Relaxed structures from a DFT study of these cases:
- an N dangling bond (backed by two Si) near the interface of nitrided SiO2 on Si(001)
- an N dangling bond (backed by two Si) with Se in place of the N near the interface of nitrided SiO2 on Si(001)

They can include metastable forms and reference structures, such as a clean host or a free molecule. Learned potentials proposed many of the starting structures, and made any amorphous part.

A periodic cell (H4N8O79SeSi169), relaxed in HSE06:
261
Lattice="12.1738 0 0 0 12.1738 0 0.1774 0.0424 29.7856" pbc="T T T"
O 0.74 5.728 0.187
O 4.852 9.781 0.226
Si 10.667 11.716 0.34
Si 1.583 0.258 0.371
O 7.163 2.694 0.394
Si 8.735 3.079 0.606
O 1.295 3.363 0.647
Si 4.023 5.345 0.606
Si 10.785 7.879 0.637
Si 6.365 10.25 0.64
Si 5.752 1.945 0.733
Si 8.509 6.972 0.762
Si 3.397 9.228 0.757
Si 0.074 6.322 1.6
Si 9.768 1.256 1.737
Si 1.407 2.178 1.765
Si 10.928 9.878 1.838
Si 3.745 7.252 1.922
Si 6.135 0.003 1.956
Si 4.848 3.664 1.997
Si 8.612 4.967 1.956
Si 7.343 8.581 1.97
Si 2.409 10.912 1.969
Si 11.629 1.829 3.107
Si 10.566 5.437 3.134
Si 8.019 0.596 3.223
Si 1.829 6.736 3.166
Si 3.054 2.953 3.291
Si 6.736 4.327 3.259
Si 5.543 7.878 3.292
Si 9.163 9.269 3.278
Si 0.589 10.297 3.265
Si 4.258 11.624 3.272
Si 0.029 0.02 4.542
Si 11.055 3.631 4.543
Si 2.415 4.866 4.524
Si 9.86 7.321 4.479
Si 7.376 2.454 4.55
Si 1.245 8.501 4.608
Si 4.895 9.752 4.573
Si 3.707 1.214 4.69
Si 6.142 6.091 4.662
Si 8.575 11.02 4.678
Si 9.204 3.063 5.904
Si 0.652 4.261 5.942
Si 4.257 5.469 5.915
Si 8.03 6.718 5.9
Si 11.602 7.912 5.946
Si 3.086 9.128 5.937
Si 1.84 0.603 5.958
Si 5.57 1.844 5.96
Si 6.717 10.371 5.95
Si 10.428 11.604 5.973
Si 6.139 0.012 7.317
Si 9.807 1.258 7.299
Si 1.267 2.45 7.304
Si 4.913 3.671 7.293
Si 8.602 4.894 7.276
Si 0.043 6.091 7.297
Si 3.688 7.296 7.29
Si 7.374 8.532 7.271
Si 11.018 9.748 7.302
Si 2.47 10.946 7.296
Si 7.985 0.619 8.643
Si 6.752 4.302 8.629
Si 5.536 7.907 8.625
Si 9.182 9.147 8.648
Si 4.298 11.571 8.646
Si 11.623 1.857 8.664
Si 3.093 3.056 8.659
Si 10.406 5.505 8.661
Si 1.869 6.7 8.66
Si 0.669 10.329 8.668
Si 3.687 1.221 9.996
Si 7.373 2.46 9.964
Si 11.036 3.695 10.009
Si 2.509 4.894 10.029
Si 6.152 6.115 10.022
Si 9.786 7.329 10.024
Si 1.26 8.507 10.041
Si 4.902 9.729 9.989
Si 8.579 10.965 10.004
Si 0.065 12.178 9.985
Si 5.535 1.845 11.294
Si 9.197 3.088 11.32
Si 6.731 10.341 11.329
Si 10.427 11.563 11.334
Si 1.875 0.597 11.365
Si 0.686 4.282 11.382
Si 4.33 5.537 11.404
Si 7.972 6.715 11.397
Si 11.6 7.926 11.405
Si 3.087 9.122 11.389
Si 9.845 1.256 12.614
Si 6.086 12.178 12.63
Si 1.319 2.439 12.708
Si 4.996 3.669 12.669
Si 8.593 4.869 12.739
Si 7.343 8.551 12.738
Si 2.429 10.934 12.745
Si 12.22 6.091 12.752
Si 3.715 7.356 12.82
Si 11.002 9.774 12.756
Si 7.967 0.657 13.841
Si 11.655 1.811 14.028
Si 3.201 3.047 14.002
Si 4.276 11.553 14.032
Si 6.778 4.247 14.101
Si 10.419 5.418 14.12
Si 1.832 6.734 14.134
Si 9.163 9.181 14.087
Si 5.57 7.979 14.186
Si 0.618 10.353 14.185
Si 7.417 2.353 15.343
Si 2.537 4.838 15.339
Si 8.539 11.131 15.291
Si 3.764 1.223 15.37
Si 9.79 7.295 15.367
Si 12.198 0.052 15.516
Si 11.051 3.563 15.472
Si 6.168 6.049 15.476
Si 4.97 9.881 15.544
Si 1.191 8.525 15.587
Si 5.767 1.273 16.604
Si 1.873 0.919 16.729
Si 9.374 2.406 16.65
Si 0.895 3.866 16.674
Si 4.176 5.824 16.703
Si 7.924 6.981 16.706
Si 6.635 11.22 16.678
Si 10.125 12.179 16.674
Si 3.197 8.894 16.798
Si 11.383 8.091 16.864
H 10.804 9.464 16.913
O 3.715 7.36 17.005
O 7.234 8.489 17.004
O 1.398 2.407 17.258
O 0.763 4.913 17.912
H 5.59 1.834 17.969
O 2.334 12.155 17.996
O 9.031 3.216 18.079
O 4.24 5.171 18.199
N 9.979 11.351 18.226
N 7.206 10.805 18.338
N 3.023 9.493 18.44
O 0.433 10.469 18.373
Si 7.048 9.105 18.508
Si 1.969 10.8 18.813
Si 8.415 6.686 18.992
O 5.58 8.754 19.043
Si 8.491 11.675 19.076
Si 11.197 7.471 19.209
Si 11.211 10.578 19.188
O 8.203 1.101 19.251
O 8.144 8.277 19.388
Si 8.389 2.7 19.477
Si 0.855 5.226 19.491
O 7.166 5.836 19.541
N 9.961 6.203 19.616
Si 4.08 8.744 19.609
Si 3.82 5.594 19.712
O 0.428 6.787 19.694
O 6.915 3.287 19.858
O 3.727 7.195 19.928
O 2.349 4.988 20.05
N 10.973 9.019 20.029
O 11.891 4.319 20.198
O 1.984 11.042 20.409
O 11.364 11.701 20.367
Si 6.554 4.724 20.527
Si 10.387 4.791 20.629
O 8.781 11.19 20.599
O 4.957 4.923 20.653
N 9.403 3.305 20.761
O 4.038 9.611 20.982
Si 10.118 11.697 21.401
Si 2.91 10.57 21.646
Si 10.735 9.025 21.764
O 7.33 4.968 21.93
O 9.903 0.929 22.071
O 10.558 5.357 22.152
O 9.431 8.192 22.217
Si 9.327 2.414 22.282
O 3.457 11.92 22.334
O 10.488 10.506 22.399
O 12.027 8.487 22.579
O 2.146 9.703 22.76
O 7.86 2.197 22.977
O 5.819 0.495 23.066
O 10.354 3.075 23.325
Si 7.053 5.637 23.372
Si 11.023 4.535 23.465
O 5.462 5.505 23.485
O 7.431 7.206 23.494
Si 4.292 0.314 23.579
O 0.453 4.431 23.579
Si 0.923 9.122 23.615
Si 8.717 8.183 23.678
Si 6.972 1.226 23.942
O 2.904 5.293 24.034
O 3.821 1.767 24.156
O 8.331 9.671 24.212
O 7.836 4.801 24.519
O 7.886 0.069 24.567
O 1.379 7.927 24.597
O 0.359 10.298 24.56
Si 1.576 4.661 24.708
Si 4.386 5.447 24.657
H 9.627 7.602 24.661
O 10.409 5.196 24.798
O 4.169 11.423 24.795
O 6.164 2.02 25.133
Si 8.702 10.974 25.11
O 10.258 11.416 25.066
Si 4.608 2.469 25.422
O 1.885 3.322 25.549
O 4.633 4.091 25.505
O 4.584 6.806 25.51
Si 9.06 4.765 25.584
Si 11.638 10.925 25.735
O 1.053 5.66 25.841
O 5.362 9.421 25.946
Si 0.87 7.232 25.964
O 9.305 3.31 26.236
Si 4.355 10.679 26.201
O 11.484 7.446 26.281
Si 5.281 7.887 26.496
O 0.284 12.094 26.481
O 8.381 10.628 26.659
O 8.753 5.752 26.796
O 2.98 10.01 26.758
N 3.761 2.051 26.894
O 6.759 7.419 26.867
O 11.278 9.891 26.915
Si 2.282 2.948 27.075
O 1.703 7.773 27.22
O 4.83 11.769 27.323
O 9.241 8.233 27.379
Si 10.839 8.425 27.381
Si 8.167 7.045 27.534
O 10.78 1.53 27.575
Si 9.471 2.444 27.589
Se 7.646 1.18 27.683
O 1.134 2.035 27.715
Si 2.864 8.726 27.749
Si 12.229 0.859 27.78
O 4.288 7.942 27.774
Si 4.147 0.874 28.086
O 2.325 4.244 28.071
Si 8.405 11.311 28.122
O 2.848 0.372 28.922
O 9.538 3.409 28.898
O 11.395 8.131 28.853
O 9.828 11.294 28.908
O 7.345 10.492 29.022
O 7.966 6.731 29.092
O 5.095 1.581 29.182
H 5.118 5.598 29.243
O 2.554 9.133 29.266
N 0.177 0.102 29.353
Si 2.086 4.67 29.635
